Relaxed structures: Pmmn Ag3Sn(100) on I4/mmm Hf3Te2(001)

3 cells of Ag3Sn(100) on 7 of Hf3Te2(001), with [011] along [2-10]; the film is strained by +4.7% and −2.9% in the plane and −0.7% along its normal. The learned potential PET-MAD placed the film on the substrate, for up to three pairs of terminations. DFT then relaxed up to 6 Å on each side of the interface, with the rest of the substrate held and the rest of the film rigid, and the same atoms of each slab alone.

The interface (45 Ag, 42 Hf, 15 Sn and 28 Te atoms), relaxed in r2SCAN+rVV10:
130
Lattice="3.6801 7.3601 0 -11.0402 3.6801 0 0 0 40.96" pbc="T T F"
Te -5.515 1.838 6.586
Te -1.835 1.838 6.586
Te -9.195 5.519 6.586
Te -5.515 5.519 6.586
Te -1.835 5.519 6.586
Te 1.845 5.518 6.586
Te -5.515 9.198 6.586
Hf -7.358 3.678 7.908
Hf -3.678 3.678 7.908
Hf 0.002 3.678 7.908
Hf -7.358 7.358 7.908
Hf -3.678 7.358 7.908
Hf 0.002 7.358 7.908
Hf -7.358 11.038 7.908
Hf -1.838 1.838 9.592
Hf -9.198 5.518 9.592
Hf -5.518 5.518 9.592
Hf -1.838 5.518 9.592
Hf 1.842 5.518 9.592
Hf -5.518 9.198 9.592
Hf -1.838 9.198 9.592
Hf 0 0 11.292
Hf -7.36 3.68 11.292
Hf -3.68 3.68 11.292
Hf 0 3.68 11.292
Hf -7.36 7.36 11.292
Hf -3.68 7.36 11.292
Hf 0 7.36 11.292
Te -5.52 1.84 12.607
Te -1.84 1.84 12.607
Te -9.2 5.52 12.607
Te -5.52 5.52 12.607
Te -1.84 5.52 12.607
Te 1.84 5.52 12.607
Te -5.52 9.2 12.607
Te 0 0 15.69
Te -7.36 3.68 15.69
Te -3.68 3.68 15.69
Te 0 3.68 15.69
Te -7.36 7.36 15.69
Te -3.68 7.36 15.69
Te 0 7.36 15.69
Hf -5.52 1.84 17.005
Hf -1.84 1.84 17.005
Hf -9.2 5.52 17.005
Hf -5.52 5.52 17.005
Hf -1.84 5.52 17.005
Hf 1.84 5.52 17.005
Hf -5.52 9.2 17.005
Hf -7.364 3.679 18.689
Hf -3.673 3.681 18.714
Hf -0.01 3.694 18.717
Hf 0.002 7.346 18.714
Hf -7.355 7.361 18.713
Hf -3.68 7.361 18.719
Hf -7.357 11.035 18.712
Hf -1.838 1.838 20.413
Hf -9.202 5.53 20.397
Hf -5.511 5.529 20.404
Hf -1.845 5.521 20.427
Hf 1.844 5.516 20.419
Hf -5.524 9.19 20.406
Hf -1.839 9.188 20.402
Te -11.028 3.688 21.74
Te -7.359 3.682 21.67
Te -3.694 3.666 21.748
Te -0.002 3.678 21.772
Te -7.357 7.349 21.771
Te -3.682 7.372 21.788
Te 0.005 7.359 21.76
Ag -4.356 2.948 24.811
Sn -7.148 3.809 24.817
Ag 0.55 4.1 24.795
Ag -9.878 4.727 24.844
Sn -2.221 5.072 24.834
Sn 2.62 6.24 24.837
Ag -7.735 6.842 24.801
Ag -0.086 7.231 24.786
Ag -2.87 8.132 24.806
Ag -1.62 1.949 24.872
Ag -4.977 5.949 24.86
Ag -5.608 9.073 24.875
Sn 0.143 2.452 27.208
Ag -2.665 3.379 27.21
Ag 2.25 4.563 27.215
Ag -8.173 5.164 27.221
Ag -0.48 5.508 27.214
Ag -3.255 6.403 27.219
Sn -5.987 7.348 27.208
Ag 1.622 7.602 27.224
Sn -1.089 8.578 27.18
Ag -3.886 9.49 27.234
Ag -6.646 10.423 27.248
Ag -5.399 4.282 27.255
Ag -1.549 1.983 29.607
Ag -4.288 2.936 29.606
Sn -7.096 3.815 29.606
Ag 0.619 4.163 29.606
Ag -9.818 4.772 29.607
Sn -2.189 5.042 29.606
Ag -4.911 5.999 29.607
Sn 2.717 6.269 29.606
Ag -7.682 6.89 29.607
Ag -0.005 7.226 29.607
Ag -2.776 8.117 29.607
Ag -5.514 9.07 29.606
Sn 0.19 2.48 31.978
Ag -2.624 3.422 31.994
Ag -5.4 4.285 31.975
Ag 2.283 4.648 31.994
Ag -8.116 5.143 31.983
Ag -0.493 5.511 31.975
Ag -3.209 6.37 31.983
Sn -5.944 7.387 31.978
Ag 1.697 7.597 31.983
Sn -1.037 8.613 31.978
Ag -3.85 9.555 31.994
Ag -6.626 10.418 31.975
Ag -1.583 1.966 34.284
Ag -4.328 2.959 34.313
Ag 0.578 4.186 34.313
Ag -9.825 4.72 34.29
Ag -4.918 5.946 34.29
Ag -7.717 6.872 34.284
Ag -0.012 7.173 34.29
Ag -2.81 8.099 34.284
Ag -5.555 9.092 34.313
Sn -7.104 3.814 34.579
Sn -2.197 5.041 34.579
Sn 2.709 6.267 34.579

The strained slab of Pmmn Ag3Sn(100) alone (45 Ag and 15 Sn atoms), relaxed in r2SCAN+rVV10:
60
Lattice="3.6801 7.3601 0 -11.0402 3.6801 0 0 0 23.04" pbc="T T F"
Sn -7.235 3.777 6.598
Sn -2.328 5.006 6.598
Sn 2.579 6.23 6.598
Ag -1.678 1.923 6.798
Ag -4.433 2.911 6.771
Ag 0.473 4.138 6.771
Ag -9.956 4.676 6.769
Ag -5.049 5.902 6.77
Ag -7.813 6.828 6.798
Ag -0.141 7.13 6.769
Ag -2.905 8.054 6.798
Ag -5.66 9.045 6.771
Sn 0.136 2.432 9.114
Ag -2.689 3.383 9.115
Ag 2.217 4.609 9.116
Ag -8.204 5.1 9.113
Ag -3.298 6.329 9.114
Sn -5.998 7.339 9.113
Ag 1.61 7.555 9.113
Sn -1.091 8.566 9.113
Ag -3.915 9.514 9.115
Ag -5.462 4.248 9.156
Ag -0.555 5.476 9.155
Ag -6.688 10.382 9.156
Ag -1.603 1.958 11.52
Ag -4.341 2.911 11.52
Sn -7.15 3.79 11.519
Ag 0.566 4.138 11.52
Ag -9.872 4.747 11.52
Sn -2.243 5.016 11.519
Ag -4.965 5.974 11.52
Sn 2.664 6.243 11.519
Ag -7.736 6.864 11.52
Ag -0.058 7.2 11.52
Ag -2.829 8.091 11.52
Ag -5.568 9.044 11.52
Sn 0.136 2.455 13.891
Ag -2.677 3.396 13.907
Ag -5.453 4.259 13.889
Ag 2.229 4.623 13.907
Ag -8.17 5.118 13.896
Ag -0.546 5.486 13.889
Ag -3.263 6.345 13.896
Sn -5.997 7.361 13.891
Ag 1.644 7.571 13.896
Sn -1.091 8.588 13.891
Ag -3.904 9.53 13.907
Ag -6.68 10.393 13.889
Ag -1.637 1.94 16.198
Ag -4.382 2.934 16.226
Ag 0.525 4.16 16.226
Ag -9.879 4.694 16.203
Ag -4.972 5.921 16.203
Ag -7.77 6.847 16.198
Ag -0.065 7.148 16.203
Ag -2.864 8.074 16.198
Ag -5.609 9.067 16.226
Sn -7.158 3.788 16.492
Sn -2.251 5.015 16.492
Sn 2.656 6.242 16.492
